Relaxed structures: Fm-3m PbSe(111) on Pmna PdP2O6(210)

4 cells of PbSe(111) on 1 of PdP2O6(210), with [1-10] along [001]; the film is strained by +2.2% and −4.5% in the plane and +1.8% along its normal. The learned potential PET-MAD placed the film on the substrate, for up to three pairs of terminations. DFT then relaxed up to 6 Å on each side of the interface, with the rest of the substrate held and the rest of the film rigid, and the same atoms of each slab alone.

The interface (60 O, 20 P, 28 Pb, 10 Pd and 28 Se atoms), relaxed in r2SCAN+rVV10:
146
Lattice="4.148 0 0 0 15.3867 0 0 0 57.6" pbc="T T F"
O 3.645 0.174 7.022
O 2.579 7.865 7.025
O 1.21 1.699 8.197
O 0.873 9.397 8.202
P 0.17 0.472 8.276
P 1.909 8.164 8.281
O 2.873 3.456 8.795
O 3.355 11.147 8.812
Pd 1.98 5.273 8.873
Pd 0.106 12.961 8.88
O 1.133 7.055 9.005
O 0.948 14.748 8.996
P 2.225 2.192 9.311
P 4.006 9.881 9.319
O 3.31 1.06 9.419
O 2.922 8.748 9.421
O 1.461 2.266 10.611
O 0.624 9.95 10.618
O 2.866 5.66 10.654
O 3.357 13.361 10.651
P 2.071 5.676 11.929
O 1.04 6.885 11.923
P 0.002 13.37 11.928
O 1.033 14.577 11.923
O 1.304 4.465 12.357
O 0.77 12.159 12.35
Pd 2.12 2.647 12.453
Pd 4.107 10.338 12.454
O 2.841 0.791 12.634
O 3.381 8.484 12.634
O 3.111 6.07 13.071
P 0 7.276 13.065
O 3.111 13.763 13.071
P 2.074 14.969 13.065
O 2.841 3.107 14.28
O 0.767 7.267 14.348
O 3.381 10.8 14.28
O 1.307 14.96 14.348
P 2.074 3.097 15.562
O 1.037 4.303 15.557
P 0 10.791 15.562
O 1.037 11.997 15.557
O 1.307 1.889 15.993
O 0.767 9.583 15.993
Pd 2.074 0.05 16.13
Pd 0 7.743 16.13
O 3.381 5.903 16.267
O 2.841 13.596 16.267
O 3.111 3.489 16.703
P 0 4.695 16.698
O 3.111 11.182 16.703
P 2.074 12.389 16.698
O 2.841 0.526 17.913
O 3.381 8.219 17.913
O 0.767 4.686 17.98
O 1.307 12.379 17.98
P 2.074 0.516 19.195
O 1.037 1.723 19.189
P 0 8.21 19.195
O 1.037 9.416 19.189
O 1.306 14.693 19.641
O 0.752 6.997 19.652
Pd 0.004 5.139 19.79
O 2.87 11.023 19.824
Pd 2.045 12.838 19.78
O 3.369 3.315 19.868
O 3.112 0.903 20.343
P 0.001 2.119 20.341
O 3.111 8.612 20.343
P 2.092 9.836 20.304
O 0.729 2.158 21.635
O 1.33 9.914 21.581
O 3.417 5.519 21.653
O 2.689 13.184 21.658
O 0.88 14.47 22.847
O 1.006 6.806 22.926
P 1.929 13.282 22.941
P 4.115 5.612 22.97
O 3.224 0.699 23.548
O 2.793 8.45 23.514
Pd 1.907 10.238 23.52
O 1.164 12.1 23.487
Pd 3.994 2.552 23.582
O 0.669 4.412 23.552
P 4.04 14.904 24.049
O 3.061 6.048 24.089
P 2.031 7.27 24.076
O 2.978 13.7 24.074
O 0.65 15.031 25.301
Pb 1.915 2.447 25.425
O 1.372 7.421 25.388
Pb 1.484 10.053 26.08
Se 1.303 4.59 27.391
Se 3.256 1.061 27.515
Se 3.563 8.931 27.517
Se 1.366 12.445 27.535
Pb 1.408 7.05 29.029
Pb 1.276 15.065 29.038
Pb 3.371 3.424 29.074
Pb 3.446 11.34 29.296
Se 3.467 6.092 30.887
Se 1.347 9.791 31.025
Se 3.323 13.801 31.04
Se 1.306 2.145 31.059
Pb 3.394 0.796 32.746
Pb 1.32 4.643 32.746
Pb 3.394 8.49 32.746
Pb 1.32 12.336 32.746
Se 3.394 3.361 34.552
Se 1.32 7.207 34.552
Se 3.394 11.054 34.552
Se 1.32 14.901 34.552
Pb 1.32 2.078 36.357
Pb 3.394 5.925 36.357
Pb 1.32 9.772 36.357
Pb 3.394 13.618 36.357
Se 3.394 0.796 38.163
Se 1.32 4.643 38.163
Se 3.394 8.49 38.163
Se 1.32 12.336 38.163
Pb 3.394 3.361 39.968
Pb 1.32 7.207 39.968
Pb 3.394 11.054 39.968
Pb 1.32 14.901 39.968
Se 1.32 2.078 41.773
Se 3.394 5.925 41.773
Se 1.32 9.772 41.773
Se 3.394 13.618 41.773
Pb 3.394 0.796 43.579
Pb 1.32 4.643 43.579
Pb 3.394 8.49 43.579
Pb 1.32 12.336 43.579
Se 3.396 3.342 45.333
Se 3.396 11.036 45.333
Se 1.323 7.037 45.437
Se 1.323 14.73 45.437
Pb 3.4 5.767 47.144
Pb 3.4 13.46 47.144
Pb 1.326 1.875 47.258
Pb 1.326 9.568 47.258
Se 3.401 0.67 48.945
Se 3.401 8.363 48.945
Se 1.326 4.288 49.131
Se 1.326 11.981 49.131
Pb 3.401 2.942 50.523
Pb 3.401 10.635 50.523

The strained slab of Fm-3m PbSe(111) alone (28 Pb and 28 Se atoms), relaxed in r2SCAN+rVV10:
56
Lattice="4.148 0 0 0 15.3867 0 0 0 38.4" pbc="T T F"
Pb 1.354 2.551 6.923
Pb 1.354 10.244 6.929
Se 3.428 1.169 8.271
Se 3.428 8.86 8.274
Se 1.352 4.87 8.422
Se 1.352 12.565 8.423
Pb 3.426 3.643 10.118
Pb 3.426 11.336 10.117
Pb 1.353 7.424 10.255
Pb 1.353 15.12 10.253
Se 3.427 6.135 11.944
Se 3.427 13.829 11.943
Se 1.353 2.174 12.021
Se 1.353 9.868 12.021
Pb 3.427 0.855 13.785
Pb 1.353 4.702 13.785
Pb 3.427 8.549 13.785
Pb 1.353 12.395 13.785
Se 3.427 3.42 15.59
Se 1.353 7.266 15.59
Se 3.427 11.113 15.59
Se 1.353 14.96 15.59
Pb 1.353 2.138 17.396
Pb 3.427 5.984 17.396
Pb 1.353 9.831 17.396
Pb 3.427 13.678 17.396
Se 3.427 0.855 19.201
Se 1.353 4.702 19.201
Se 3.427 8.549 19.201
Se 1.353 12.395 19.201
Pb 3.427 3.42 21.006
Pb 1.353 7.266 21.006
Pb 3.427 11.113 21.006
Pb 1.353 14.96 21.006
Se 1.353 2.138 22.812
Se 3.427 5.984 22.812
Se 1.353 9.831 22.812
Se 3.427 13.678 22.812
Pb 3.427 0.855 24.617
Pb 1.353 4.702 24.617
Pb 3.427 8.549 24.617
Pb 1.353 12.395 24.617
Se 3.429 3.402 26.372
Se 3.429 11.095 26.372
Se 1.356 7.096 26.475
Se 1.356 14.789 26.475
Pb 3.433 5.826 28.182
Pb 3.433 13.519 28.182
Pb 1.358 1.934 28.297
Pb 1.358 9.627 28.297
Se 3.433 0.729 29.983
Se 3.433 8.422 29.983
Se 1.359 4.347 30.169
Se 1.359 12.04 30.169
Pb 3.433 3.001 31.561
Pb 3.433 10.694 31.561
